Relaxed structures from a DFT study of the intrinsic stacking fault on (111) in a random diamond-cubic Ge0.917Sn0.083 alloy

They can include metastable forms and reference structures, such as a clean host or a free molecule. Learned potentials proposed many of the starting structures, and made any amorphous part.

The alloy (Ge132Sn12), relaxed in r2SCAN:
144
Lattice="12.2058 -7.047 0 0 14.094 0 2.0343 1.1745 19.9669" pbc="T T T"
Ge 8.102 4.718 0.281
Ge 8.157 -2.394 0.416
Ge 12.224 -2.4 0.399
Ge 4.133 -2.285 0.433
Ge 2.037 1.17 0.406
Ge 6.066 1.193 0.413
Sn 10.186 1.187 0.426
Ge 4.094 4.646 0.369
Ge 2.058 8.115 0.409
Ge 6.097 8.221 0.42
Ge 10.164 8.244 0.382
Ge 12.099 4.808 0.454
Ge 4.128 4.618 2.827
Ge 8.143 -2.377 2.878
Ge 12.122 -2.402 2.858
Ge 6.092 1.136 2.883
Ge 2.039 1.182 2.89
Sn 8.173 4.67 2.89
Ge 12.216 4.743 2.916
Ge 6.077 8.248 2.91
Ge 10.188 8.246 2.868
Ge 2.017 8.318 2.861
Ge 4.062 11.784 2.879
Ge 10.203 1.137 3.034
Ge 6.106 -1.203 3.607
Ge 12.208 -4.702 3.71
Ge 10.16 -1.226 3.748
Ge 4.086 2.32 3.73
Ge 6.018 5.901 3.701
Ge 8.154 9.39 3.721
Ge 4.037 9.458 3.683
Ge 2.047 12.939 3.728
Ge 8.125 2.208 3.794
Ge 12.206 2.401 3.757
Sn 2.029 5.866 3.757
Ge 10.276 5.956 3.753
Ge 12.249 -4.69 6.216
Sn 6.102 -1.185 6.228
Ge 10.243 -1.186 6.24
Ge 4.039 2.37 6.231
Ge 12.199 2.368 6.25
Ge 6.059 5.767 6.16
Ge 10.2 5.899 6.213
Ge 3.922 9.433 6.175
Ge 8.272 9.421 6.213
Ge 1.983 12.933 6.236
Ge 8.146 2.332 6.266
Ge 2.041 5.869 6.378
Ge 8.153 4.712 6.903
Ge 10.194 1.159 7.045
Ge 10.256 8.216 7.049
Ge 8.275 -2.372 7.096
Ge 12.231 -2.37 7.115
Ge 2.042 1.171 7.066
Ge 6.074 1.289 7.097
Ge 4.063 4.677 7.113
Ge 12.184 4.705 7.086
Ge 1.985 8.223 7.1
Sn 6.081 8.227 7.056
Ge 3.932 11.706 7.107
Ge 10.293 1.087 9.525
Sn 8.136 4.823 9.524
Ge 10.235 8.263 9.533
Ge 12.222 -2.373 9.605
Ge 8.158 -2.346 9.574
Ge 5.974 1.119 9.553
Ge 2.026 1.173 9.569
Ge 4.051 4.698 9.606
Ge 12.233 4.706 9.59
Ge 2.04 8.225 9.588
Ge 4.016 11.713 9.599
Ge 6.045 8.258 9.681
Ge 6.059 -1.209 10.343
Ge 8.159 9.377 10.275
Ge 12.24 -4.69 10.407
Ge 10.206 -1.204 10.409
Ge 12.226 2.347 10.411
Ge 4.027 2.353 10.425
Ge 2.025 5.874 10.404
Ge 10.288 5.972 10.441
Ge 4.016 9.405 10.448
Ge 2.036 12.931 10.422
Sn 8.145 2.233 10.467
Ge 5.993 5.944 10.493
Ge 6.062 -1.034 12.811
Ge 12.29 -4.699 12.878
Ge 10.197 -1.118 12.882
Ge 12.179 2.337 12.89
Ge 4.056 2.373 12.896
Ge 2.042 5.856 12.884
Ge 10.216 5.854 12.911
Ge 3.924 9.339 12.899
Sn 8.255 9.327 12.851
Ge 2.022 12.928 12.902
Ge 6.082 5.843 12.951
Ge 8.146 2.349 13.071
Ge 10.331 -3.447 13.641
Ge 8.113 -0.02 13.739
Ge 12.246 0.003 13.709
Ge 4.033 0.056 13.699
Ge 2.063 3.536 13.734
Ge 10.198 3.533 13.737
Ge 12.212 7.067 13.744
Ge 1.959 10.569 13.709
Ge 6.074 3.505 13.761
Ge 8.159 6.9 13.784
Ge 4.05 7.018 13.751
Sn 6.016 10.629 13.756
Sn 10.179 -3.497 16.234
Ge 7.988 -0.065 16.194
Ge 4.04 0.021 16.176
Ge 12.338 -0.032 16.181
Ge 2.088 3.516 16.221
Ge 6.083 3.515 16.227
Ge 10.193 3.645 16.194
Ge 4.095 7.033 16.224
Ge 12.232 7.061 16.217
Ge 2.013 10.558 16.177
Ge 8.121 7.012 16.253
Ge 6.044 10.554 16.354
Ge 4.006 11.771 16.94
Ge 2.038 1.185 17.05
Ge 6.045 1.181 17.047
Sn 10.154 1.155 17.02
Ge 8.113 4.681 17.028
Ge 12.247 4.739 17.017
Ge 2.101 8.224 17.028
Ge 8.014 -2.321 17.145
Ge 12.342 -2.314 17.086
Ge 4.087 4.697 17.064
Ge 10.171 8.123 17.073
Ge 6.103 8.198 17.087
Ge 12.236 -2.336 19.539
Ge 2.027 1.228 19.538
Ge 6.097 1.197 19.535
Ge 4.084 4.672 19.544
Ge 8.139 4.672 19.486
Ge 12.189 4.822 19.474
Ge 2.12 8.127 19.5
Ge 10.16 8.242 19.536
Sn 4.026 11.764 19.531
Ge 8.142 -2.346 19.601
Ge 10.068 1.11 19.624
Ge 6.137 8.17 19.569

The alloy (Ge132Sn12), relaxed in r2SCAN:
144
Lattice="12.2058 -7.047 0 0 14.094 0 -2.0343 1.1745 19.9667" pbc="T T T"
Ge 8.1 4.722 0.274
Ge 10.156 -5.853 0.386
Ge 8.156 -2.398 0.414
Ge 4.134 -2.286 0.438
Ge 2.032 1.172 0.41
Ge 6.069 1.195 0.408
Sn 10.176 1.185 0.423
Ge 0.004 4.643 0.387
Ge 4.106 4.648 0.385
Ge 2.062 8.126 0.43
Ge 6.101 8.219 0.4
Ge 12.087 4.818 0.456
Ge -0.109 4.635 2.839
Ge 4.155 4.622 2.849
Ge 10.175 -5.857 2.878
Ge 8.144 -2.379 2.879
Ge 4.072 -2.312 2.884
Ge 6.102 1.141 2.876
Ge 2.035 1.181 2.894
Sn 8.177 4.68 2.882
Ge 6.095 8.247 2.879
Ge 2.028 8.337 2.892
Ge -0.009 11.803 2.917
Ge 10.189 1.138 3.029
Ge 6.116 -1.195 3.603
Ge 2.044 -1.165 3.716
Ge -0.015 2.34 3.709
Ge 4.094 2.306 3.729
Sn 2.011 5.851 3.693
Ge 6.05 5.927 3.725
Ge 8.146 9.388 3.726
Ge -0.026 9.461 3.736
Ge 4.089 9.456 3.695
Ge 10.151 -1.222 3.758
Ge 8.124 2.23 3.798
Ge 10.258 5.956 3.797
Ge 8.197 -4.725 6.226
Sn 6.14 -1.162 6.221
Ge -0.015 2.327 6.216
Ge 4.063 2.346 6.228
Ge 6.098 5.896 6.2
Ge 4.15 9.431 6.195
Ge -0.11 9.466 6.212
Ge 1.988 12.907 6.217
Ge 10.218 -1.202 6.256
Ge 8.122 2.376 6.271
Ge 2.013 5.735 6.286
Ge 10.164 5.903 6.273
Ge 2.017 1.164 7.027
Ge 4.09 4.689 6.971
Ge 6.159 8.234 7.036
Ge 10.194 -5.882 7.086
Ge 8.255 -2.421 7.12
Ge 10.135 1.166 7.067
Ge 6.106 1.286 7.108
Ge 0 4.638 7.109
Ge 8.133 4.73 7.06
Sn 2.007 8.204 7.086
Ge 3.985 11.73 7.079
Ge -0.044 11.768 7.089
Ge 1.909 1.096 9.51
Ge 6.16 8.266 9.526
Ge 8.178 -2.377 9.604
Ge 6.212 1.113 9.563
Ge 10.18 1.163 9.567
Ge -0.032 4.69 9.601
Ge 8.167 4.709 9.572
Sn 4.082 4.809 9.576
Ge 10.166 8.222 9.579
Ge -0.03 11.726 9.589
Ge 4.048 11.75 9.562
Ge 1.981 8.26 9.701
Ge 4.09 9.385 10.282
Ge 8.169 -4.692 10.408
Ge 6.133 -1.211 10.368
Ge 10.167 -1.172 10.418
Ge -0.029 2.345 10.412
Ge 8.17 2.351 10.407
Ge 10.181 5.881 10.41
Ge 6.232 5.979 10.449
Ge -0.056 9.408 10.432
Ge 1.987 12.892 10.374
Sn 4.05 2.219 10.493
Ge 1.918 5.938 10.49
Ge 1.994 -1.029 12.832
Ge 8.224 -4.7 12.879
Ge 10.185 -1.187 12.892
Ge 6.13 -1.123 12.855
Ge 8.121 2.34 12.888
Ge -0.001 2.368 12.889
Ge 2.011 5.84 12.949
Ge 6.156 5.858 12.916
Ge 10.165 5.878 12.895
Ge -0.147 9.342 12.889
Sn 4.191 9.332 12.855
Ge 4.069 2.343 13.09
Ge 6.27 -3.443 13.636
Ge 10.21 -3.513 13.726
Ge 4.053 -0.026 13.744
Ge 8.177 0.003 13.701
Ge -0.035 0.058 13.706
Ge 6.133 3.531 13.728
Ge 10.103 3.525 13.715
Ge 8.154 7.067 13.744
Ge 2.005 3.506 13.773
Ge 4.092 6.9 13.778
Ge -0.014 7.023 13.753
Sn 1.947 10.628 13.757
Sn 6.109 -3.495 16.227
Ge 10.231 -3.53 16.217
Ge 3.922 -0.068 16.197
Ge -0.03 0.023 16.183
Ge 8.27 -0.032 16.177
Ge 2.013 3.517 16.236
Ge 10.152 3.512 16.181
Ge 6.126 3.644 16.187
Ge 0.028 7.036 16.227
Ge 4.052 7.012 16.248
Ge 8.17 7.061 16.214
Ge 1.973 10.554 16.357
Ge -0.065 11.773 16.949
Sn 6.086 1.154 17.016
Ge 10.238 1.179 17.033
Ge 4.045 4.682 17.024
Ge 8.176 4.739 17.015
Ge 10.173 -5.858 17.053
Ge 8.271 -2.317 17.075
Ge 1.977 1.181 17.05
Ge 0.018 4.701 17.074
Ge 6.104 8.123 17.059
Ge 2.032 8.198 17.092
Ge 3.944 11.772 17.144
Ge 10.157 -5.813 19.539
Ge 8.159 -2.342 19.527
Ge 2.026 1.198 19.541
Ge 4.071 4.673 19.481
Ge 8.115 4.821 19.472
Ge -1.949 8.132 19.51
Ge 6.091 8.241 19.52
Sn -0.05 11.771 19.542
Ge 4.071 -2.347 19.598
Ge 5.993 1.105 19.618
Ge 0.016 4.678 19.556
Ge 2.064 8.17 19.574

The alloy (Ge132Sn12), relaxed in r2SCAN:
144
Lattice="12.2058 -7.047 0 0 14.094 0 0 -2.349 19.9674" pbc="T T T"
Ge 8.101 4.723 0.274
Ge 10.159 -5.855 0.387
Ge 8.159 -2.401 0.415
Ge 4.133 -2.295 0.444
Ge 2.027 1.164 0.393
Ge 6.074 1.186 0.405
Sn 10.19 1.185 0.419
Ge 0.012 4.641 0.397
Ge 4.103 4.655 0.401
Ge 2.062 8.123 0.407
Ge 6.098 8.218 0.405
Ge 12.09 4.806 0.459
Ge 10.18 -5.856 2.879
Ge 8.144 -2.384 2.879
Ge 12.108 -2.41 2.853
Ge 4.067 -2.325 2.893
Ge 6.106 1.13 2.871
Ge 2.023 1.175 2.867
Ge 4.147 4.637 2.874
Sn 8.18 4.687 2.88
Ge 6.086 8.243 2.888
Ge 2.026 8.33 2.86
Ge 0.001 11.788 2.924
Ge 10.214 1.139 3.024
Ge 6.113 -1.21 3.607
Ge 8.142 -4.714 3.724
Ge 12.198 -4.708 3.715
Ge 2.045 -1.16 3.715
Ge 4.079 2.299 3.673
Sn 2.004 5.877 3.732
Ge 4.064 9.436 3.703
Ge 10.152 -1.22 3.751
Ge 8.144 2.228 3.762
Ge 6.058 5.929 3.75
Ge 10.272 5.954 3.786
Ge 0.004 9.446 3.765
Ge 4.027 2.269 6.142
Ge 8.183 -4.72 6.222
Ge 1.98 -1.194 6.217
Sn 6.116 -1.206 6.229
Ge 10.195 -1.191 6.246
Ge 0.009 2.348 6.228
Ge 8.16 2.378 6.221
Ge 6.187 5.949 6.229
Ge 4.03 9.363 6.211
Ge 12.196 2.374 6.263
Ge 1.906 5.938 6.336
Ge 10.217 5.904 6.257
Ge 6.102 1.292 6.976
Ge 8.201 4.728 7.02
Ge 10.198 -5.873 7.086
Ge 3.941 -2.416 7.063
Ge 8.26 -2.426 7.09
Ge 12.174 -2.37 7.108
Ge 2.027 1.14 7.058
Ge 10.169 1.168 7.075
Sn 4.049 4.698 7.099
Ge 12.192 4.7 7.085
Ge 1.995 8.25 7.114
Ge 6.121 8.281 7.053
Ge 3.921 -2.439 9.532
Ge 8.198 4.741 9.513
Ge 6.101 8.246 9.55
Ge 10.194 -5.882 9.586
Ge 8.273 -2.446 9.555
Ge 12.203 -2.369 9.594
Ge 2.008 1.179 9.57
Ge 10.205 1.173 9.584
Sn 6.096 1.313 9.578
Ge 12.196 4.699 9.579
Ge 2.006 8.209 9.608
Ge 4.022 4.722 9.712
Ge 6.13 5.869 10.265
Ge 8.168 -4.739 10.405
Ge 12.198 -4.706 10.413
Sn 6.095 -1.305 10.439
Ge 1.996 -1.166 10.409
Ge 10.199 -1.179 10.426
Ge 8.267 2.454 10.444
Ge 1.98 5.881 10.429
Ge 10.201 5.89 10.391
Ge 0.006 9.406 10.42
Ge 4.029 9.362 10.388
Ge 3.939 2.413 10.514
Sn 6.225 5.816 12.842
Ge 4.033 9.538 12.842
Ge 8.163 -4.649 12.879
Ge 10.15 -1.183 12.901
Ge 2.028 -1.145 12.886
Ge 0.012 2.329 12.89
Ge 8.189 2.337 12.912
Ge 12.196 2.359 12.901
Ge 1.887 5.819 12.886
Ge 10.256 5.879 12.869
Ge 4.038 2.316 12.965
Ge 6.107 -1.178 13.052
Ge 8.302 7.126 13.646
Ge 6.087 -3.538 13.745
Ge 10.213 -3.521 13.705
Ge 0.034 0.012 13.734
Ge 8.16 0.011 13.729
Ge 12.136 0.003 13.715
Ge 10.183 3.552 13.739
Ge 1.999 10.634 13.699
Ge 4.042 -0.021 13.768
Ge 6.125 3.384 13.771
Ge 2.013 3.502 13.756
Sn 3.981 7.102 13.76
Ge 5.958 -3.585 16.198
Ge 10.307 -3.558 16.178
Ge 0.059 -0.008 16.224
Ge 4.051 -0.011 16.235
Ge 12.186 -0.012 16.181
Ge 8.154 0.122 16.189
Ge 2.061 3.513 16.227
Ge 6.086 3.491 16.244
Ge 10.199 3.541 16.209
Sn 8.144 7.075 16.235
Ge 2.005 10.597 16.177
Ge 4.008 7.03 16.357
Ge 1.971 8.251 16.941
Sn 8.126 -2.37 17.019
Ge 6.076 1.16 17.03
Ge 10.208 1.216 17.009
Ge 0.067 4.699 17.031
Ge 10.308 -5.841 17.083
Ge 4.012 -2.347 17.053
Ge 2.057 1.176 17.072
Ge 8.137 4.599 17.064
Ge 4.068 4.672 17.089
Ge 5.979 8.249 17.143
Ge -0.001 11.753 17.051
Ge 10.2 -5.868 19.535
Ge 4.062 -2.335 19.543
Ge 6.102 1.148 19.491
Ge 10.15 1.295 19.468
Ge 0.089 4.6 19.503
Ge 8.125 4.717 19.525
Ge 12.189 4.745 19.535
Sn 1.987 8.245 19.531
Ge 8.039 -2.422 19.621
Ge 2.055 1.151 19.558
Ge 4.101 4.644 19.569
Ge 6.106 8.221 19.599

The alloy (Ge132Sn12), relaxed in r2SCAN:
144
Lattice="12.2058 -7.047 0 0 14.094 0 -2.0343 1.1745 19.9672" pbc="T T T"
Ge 8.11 4.715 0.267
Ge 10.154 -5.857 0.396
Ge 8.156 -2.4 0.427
Ge 4.135 -2.279 0.442
Ge 2.03 1.173 0.406
Ge 6.067 1.199 0.419
Sn 10.193 1.183 0.417
Ge 0.002 4.642 0.396
Ge 4.103 4.65 0.398
Ge 2.063 8.122 0.426
Ge 6.097 8.223 0.402
Ge 12.087 4.81 0.479
Ge -0.11 4.635 2.85
Ge 10.168 -5.862 2.888
Ge 8.14 -2.381 2.892
Ge 4.067 -2.3 2.888
Ge 2.024 1.185 2.885
Ge 6.094 1.15 2.89
Ge 4.146 4.627 2.866
Sn 8.187 4.665 2.871
Ge 2.032 8.33 2.883
Ge 6.083 8.254 2.883
Ge -0.006 11.791 2.945
Ge 10.215 1.133 3.022
Ge 6.114 -1.188 3.608
Ge 2.04 -1.149 3.721
Ge -0.02 2.336 3.711
Ge 4.07 2.313 3.734
Sn 2.004 5.858 3.713
Ge 6.066 5.924 3.695
Ge 8.134 9.38 3.729
Ge 4.072 9.47 3.696
Ge 10.148 -1.218 3.759
Ge 8.151 2.21 3.776
Ge 10.256 5.947 3.8
Ge 0.002 9.441 3.764
Ge 6.201 5.83 6.134
Ge 10.187 -1.193 6.238
Ge 1.983 -1.139 6.202
Sn 6.128 -1.145 6.21
Ge -0.033 2.334 6.198
Ge 8.188 2.331 6.223
Ge 4.026 2.376 6.213
Ge 0.023 9.405 6.235
Ge 8.151 9.353 6.208
Ge 4.053 9.485 6.176
Ge 1.912 5.801 6.298
Ge 10.198 5.886 6.257
Ge 6.133 3.5 6.901
Ge 10.161 -3.536 7.05
Ge 10.193 3.539 7.044
Ge 8.166 7.023 7.05
Ge 2.023 10.622 7.043
Ge -0.02 0.02 7.06
Ge 3.962 0.049 7.056
Ge 8.256 0.05 7.12
Ge 1.968 3.494 7.064
Sn 4.07 7.014 7.055
Ge -0.031 7.053 7.077
Ge 6.13 10.484 7.057
Ge 10.153 -3.521 9.544
Ge 4.03 -0.13 9.523
Ge 1.888 3.571 9.544
Sn 6.199 3.597 9.52
Ge 6.13 10.539 9.538
Ge 2.009 10.562 9.536
Ge -0.011 0.015 9.552
Ge 8.184 -0.021 9.595
Ge 10.218 3.526 9.551
Ge -0.019 7.056 9.57
Ge 8.162 7.09 9.557
Ge 4.057 7.056 9.659
Ge 6.114 -1.196 10.35
Ge 4.061 9.42 10.267
Ge 8.165 -4.684 10.383
Ge 10.196 -1.205 10.408
Ge 8.271 2.298 10.44
Ge -0.064 2.356 10.399
Ge 2.003 5.888 10.422
Ge 10.172 5.874 10.388
Ge 0.004 9.385 10.373
Ge 1.99 12.889 10.365
Sn 3.964 2.296 10.473
Ge 6.136 6.028 10.475
Ge 1.991 -1.031 12.84
Ge 8.223 -4.694 12.875
Ge 10.187 -1.202 12.9
Ge 6.123 -1.122 12.857
Ge 8.138 2.333 12.921
Ge -0.013 2.379 12.894
Ge 2.022 5.83 12.92
Ge 6.144 5.855 12.945
Ge 10.166 5.876 12.894
Ge -0.123 9.334 12.858
Sn 4.167 9.343 12.855
Ge 4.062 2.36 13.088
Ge 6.26 -3.445 13.636
Ge 4.049 -0.014 13.74
Ge 8.178 -0.007 13.714
Ge -0.039 0.063 13.708
Ge 6.134 3.525 13.744
Ge 10.126 3.519 13.713
Ge -0.004 7.017 13.733
Ge 8.152 7.069 13.742
Ge 10.203 -3.517 13.752
Ge 1.998 3.511 13.781
Ge 4.081 6.906 13.787
Sn 1.937 10.634 13.785
Sn 6.108 -3.497 16.228
Ge 10.229 -3.535 16.238
Ge 3.925 -0.059 16.196
Ge -0.029 0.025 16.187
Ge 8.271 -0.04 16.189
Ge 2.011 3.521 16.243
Ge 10.169 3.508 16.18
Ge 6.128 3.639 16.201
Ge 0.037 7.033 16.213
Ge 8.17 7.061 16.214
Ge 4.047 7.015 16.255
Ge 1.97 10.556 16.379
Sn 6.09 1.151 17.034
Ge 10.248 1.171 17.023
Ge 4.046 4.683 17.031
Ge 8.187 4.734 17.006
Ge -0.062 11.778 16.966
Ge 10.174 -5.865 17.065
Ge 8.27 -2.323 17.089
Ge 1.979 1.184 17.052
Ge 0.02 4.704 17.079
Ge 6.104 8.121 17.063
Ge 2.033 8.196 17.099
Ge 3.948 11.777 17.143
Ge 8.158 -2.347 19.54
Ge 2.029 1.2 19.542
Ge 4.071 4.674 19.488
Ge 8.128 4.817 19.464
Ge -1.939 8.123 19.5
Ge 6.091 8.238 19.526
Ge 10.157 -5.822 19.552
Ge 4.072 -2.343 19.599
Ge 5.998 1.105 19.638
Ge 0.016 4.68 19.561
Ge 2.065 8.168 19.578
Sn -0.048 11.772 19.556

The alloy (Ge132Sn12), relaxed in r2SCAN:
144
Lattice="12.2058 -7.047 0 0 14.094 0 0 -2.349 19.9657" pbc="T T T"
Ge 8.106 4.717 0.274
Ge 10.154 -5.857 0.398
Ge 8.153 -2.398 0.434
Ge 4.138 -2.278 0.442
Ge 2.026 1.169 0.4
Ge 6.068 1.195 0.424
Sn 10.197 1.184 0.421
Ge 0.008 4.64 0.397
Ge 4.103 4.653 0.396
Ge 2.066 8.116 0.423
Ge 6.098 8.221 0.402
Ge 12.092 4.807 0.472
Ge 10.173 -5.863 2.891
Ge 8.137 -2.378 2.9
Ge 12.104 -2.416 2.852
Ge 4.071 -2.3 2.887
Ge 6.097 1.143 2.895
Ge 2.02 1.179 2.876
Ge 4.147 4.63 2.863
Sn 8.181 4.671 2.879
Ge 6.086 8.247 2.886
Ge 2.033 8.319 2.881
Ge 0.001 11.785 2.937
Ge 10.223 1.131 3.025
Ge 6.111 -1.189 3.639
Ge 8.136 -4.712 3.726
Ge 12.191 -4.712 3.717
Ge 2.043 -1.152 3.719
Ge 4.066 2.311 3.704
Sn 2.008 5.852 3.731
Ge 6.059 5.922 3.724
Ge 4.07 9.468 3.677
Ge 10.155 -1.222 3.755
Ge 8.155 2.213 3.767
Ge 10.264 5.943 3.79
Ge 0.01 9.44 3.765
Ge 4.043 9.489 6.148
Ge 8.154 -4.737 6.201
Ge 12.181 -4.713 6.209
Ge 10.195 -1.195 6.232
Ge 1.986 -1.136 6.201
Ge 8.194 2.335 6.208
Ge 4.019 2.376 6.169
Ge 6.186 5.831 6.175
Ge 10.21 5.882 6.243
Ge 0.032 9.408 6.239
Sn 6.117 -1.145 6.256
Ge 1.915 5.796 6.321
Ge 6.118 3.47 6.883
Ge 10.199 3.539 7.039
Ge 8.186 7.027 7.025
Ge 2.035 10.628 7.047
Ge 12.191 -7.03 7.059
Ge 6.113 -3.637 7.05
Ge 10.165 -3.535 7.056
Ge 12.175 0.01 7.084
Ge 3.941 0.081 7.067
Ge 8.273 0.059 7.104
Ge 1.989 3.481 7.08
Sn 4.05 7.048 7.084
Ge 6.097 -3.656 9.525
Ge 3.916 0.048 9.544
Sn 6.095 3.488 9.502
Ge 10.23 3.538 9.548
Ge 8.179 7.071 9.519
Ge 2.036 10.591 9.545
Ge 12.183 -7.037 9.551
Ge 10.17 -3.523 9.556
Ge 8.288 0.043 9.57
Ge 1.974 3.511 9.575
Ge 0.01 7.057 9.578
Ge 4.021 7.08 9.697
Ge 6.123 5.975 10.279
Ge 8.159 -4.7 10.379
Ge 12.174 -4.709 10.4
Ge 1.971 -1.176 10.399
Sn 6.099 -1.166 10.39
Ge 10.226 -1.195 10.417
Ge 8.272 2.337 10.435
Ge 2.002 5.846 10.407
Ge 10.184 5.872 10.37
Ge 0.032 9.404 10.39
Ge 4.035 9.425 10.41
Ge 3.94 2.321 10.452
Ge 8.159 -4.648 12.877
Ge 10.155 -1.194 12.91
Ge 2.02 -1.145 12.893
Ge -0.001 2.326 12.895
Ge 4.044 2.305 12.936
Ge 8.192 2.302 12.92
Ge 1.892 5.799 12.884
Sn 6.222 5.808 12.86
Ge 10.254 5.875 12.866
Ge 0.001 9.402 12.896
Ge 4.027 9.56 12.873
Ge 6.107 -1.156 13.034
Ge 6.09 -3.52 13.74
Ge 10.207 -3.527 13.723
Ge 0.027 0.008 13.743
Ge 12.143 -0.005 13.713
Ge 2.017 3.486 13.747
Ge 10.183 3.541 13.729
Ge 8.301 7.124 13.651
Ge 1.99 10.641 13.726
Ge 4.04 -0.021 13.768
Ge 8.164 -0.007 13.753
Ge 6.127 3.365 13.766
Sn 3.976 7.104 13.766
Ge 5.963 -3.569 16.196
Ge 10.304 -3.558 16.194
Ge 0.053 -0.008 16.232
Ge 4.05 -0.007 16.234
Ge 12.193 -0.012 16.181
Ge 8.157 0.114 16.208
Ge 2.066 3.507 16.221
Ge 6.086 3.487 16.241
Ge 10.199 3.537 16.204
Sn 8.145 7.077 16.239
Ge 2 10.599 16.198
Ge 4.005 7.034 16.363
Sn 8.126 -2.369 17.045
Ge 6.077 1.16 17.033
Ge 10.214 1.216 17.01
Ge 0.074 4.699 17.027
Ge 1.97 8.253 16.959
Ge 10.305 -5.84 17.096
Ge 4.012 -2.337 17.054
Ge 2.055 1.177 17.073
Ge 8.137 4.598 17.061
Ge 4.069 4.674 17.086
Ge 12.199 4.709 17.061
Ge 5.979 8.261 17.137
Ge 10.192 -5.867 19.547
Ge 4.063 -2.321 19.541
Ge 6.103 1.15 19.492
Ge 10.158 1.297 19.468
Ge 0.095 4.6 19.501
Ge 8.125 4.715 19.524
Ge 12.186 4.749 19.545
Ge 8.035 -2.416 19.645
Ge 2.052 1.154 19.557
Ge 4.102 4.645 19.567
Sn 1.991 8.245 19.551
Ge 6.106 8.23 19.596

The alloy (Ge132Sn12), relaxed in r2SCAN:
144
Lattice="12.2058 -7.047 0 0 14.094 0 2.0343 1.1745 19.9678" pbc="T T T"
Ge 8.107 4.715 0.279
Ge 8.155 -2.398 0.435
Ge 12.214 -2.408 0.394
Ge 4.133 -2.279 0.435
Ge 2.028 1.168 0.394
Ge 6.07 1.199 0.422
Sn 10.192 1.187 0.424
Ge 4.101 4.651 0.389
Ge 2.066 8.116 0.422
Ge 6.098 8.224 0.402
Ge 10.157 8.242 0.4
Ge 12.097 4.808 0.475
Ge 12.11 -2.412 2.85
Ge 8.14 -2.378 2.9
Ge 6.101 1.149 2.893
Ge 2.026 1.179 2.872
Ge 4.144 4.627 2.855
Sn 8.186 4.668 2.884
Ge 12.214 4.744 2.94
Ge 10.174 8.241 2.893
Ge 2.037 8.322 2.878
Ge 6.087 8.255 2.883
Ge 4.067 11.793 2.88
Ge 10.218 1.14 3.031
Ge 6.107 -1.189 3.612
Ge 12.198 -4.712 3.712
Ge 10.158 -1.217 3.748
Ge 4.069 2.309 3.709
Sn 2.013 5.856 3.732
Ge 6.055 5.924 3.694
Ge 8.133 9.384 3.744
Ge 4.071 9.467 3.682
Ge 2.049 12.945 3.728
Ge 8.15 2.215 3.798
Ge 12.22 2.394 3.761
Ge 10.268 5.951 3.784
Ge 6.179 5.828 6.132
Ge 12.193 -4.717 6.199
Ge 10.201 -1.195 6.22
Sn 6.104 -1.148 6.216
Ge 4.022 2.374 6.179
Ge 12.248 2.359 6.231
Ge 10.213 5.887 6.233
Ge 8.144 9.354 6.23
Ge 4.044 9.484 6.157
Ge 1.992 12.957 6.216
Ge 8.187 2.334 6.252
Ge 1.926 5.802 6.325
Ge 6.104 3.498 6.899
Ge 10.183 -3.534 7.034
Ge 10.219 3.547 7.021
Ge 8.165 6.995 7.01
Ge 8.255 0.025 7.09
Ge 12.181 0.01 7.078
Ge 3.954 0.077 7.08
Ge 1.991 3.486 7.076
Sn 4.073 7.04 7.094
Ge 12.194 7.063 7.067
Ge 6.095 10.479 7.068
Ge 2.04 10.623 7.057
Ge 10.203 -3.538 9.522
Ge 8.175 -0.138 9.545
Sn 5.991 3.594 9.517
Ge 10.311 3.591 9.512
Ge 8.147 7.042 9.5
Ge 4.016 -0.004 9.565
Ge 12.203 0.009 9.573
Ge 1.977 3.512 9.568
Ge 12.222 7.065 9.564
Ge 6.068 10.533 9.553
Ge 2.055 10.583 9.559
Ge 4.047 7.096 9.71
Ge 8.157 9.391 10.212
Ge 6.076 -1.191 10.331
Ge 12.195 -4.707 10.392
Ge 10.206 -1.219 10.394
Ge 3.926 2.303 10.447
Ge 12.256 2.359 10.39
Ge 2.023 5.858 10.418
Ge 10.192 5.907 10.381
Ge 4.037 9.425 10.436
Ge 2.016 12.905 10.406
Sn 8.243 2.305 10.458
Ge 6.11 6.02 10.475
Ge 6.062 -1.027 12.818
Sn 8.239 9.318 12.813
Ge 12.278 -4.697 12.881
Ge 10.196 -1.133 12.885
Ge 12.186 2.342 12.893
Ge 4.041 2.374 12.922
Ge 2.031 5.846 12.909
Ge 10.198 5.833 12.889
Ge 3.934 9.355 12.904
Ge 2.021 12.922 12.906
Ge 6.115 5.859 12.951
Ge 8.16 2.36 13.077
Ge 10.312 -3.46 13.642
Ge 8.118 -0.013 13.734
Ge 12.24 0.006 13.72
Ge 4.03 0.055 13.716
Ge 4.057 7.02 13.736
Ge 12.199 7.059 13.722
Ge 1.963 10.569 13.724
Ge 2.05 3.531 13.763
Ge 6.078 3.512 13.753
Ge 10.206 3.531 13.759
Ge 8.174 6.907 13.801
Sn 6.026 10.636 13.77
Sn 10.167 -3.503 16.234
Ge 7.989 -0.057 16.191
Ge 4.038 0.017 16.191
Ge 12.334 -0.031 16.193
Ge 2.081 3.513 16.243
Ge 6.082 3.519 16.223
Ge 10.197 3.646 16.213
Ge 4.099 7.032 16.215
Ge 12.224 7.054 16.202
Ge 2.015 10.554 16.188
Ge 8.128 7.017 16.265
Ge 6.047 10.557 16.368
Ge 6.044 1.185 17.048
Sn 10.151 1.154 17.036
Ge 8.11 4.683 17.032
Ge 12.25 4.739 17.023
Ge 2.105 8.219 17.032
Ge 4.004 11.767 16.955
Ge 8.013 -2.312 17.148
Ge 12.327 -2.318 17.089
Ge 2.025 1.177 17.054
Ge 4.087 4.7 17.069
Ge 10.175 8.121 17.081
Ge 6.101 8.196 17.089
Ge 12.223 -2.342 19.542
Ge 2.014 1.222 19.543
Ge 6.098 1.201 19.538
Ge 8.138 4.674 19.491
Ge 12.194 4.822 19.477
Ge 2.126 8.123 19.507
Ge 10.162 8.239 19.54
Sn 4.022 11.764 19.546
Ge 8.14 -2.34 19.603
Ge 10.066 1.106 19.641
Ge 4.086 4.676 19.551
Ge 6.135 8.168 19.569
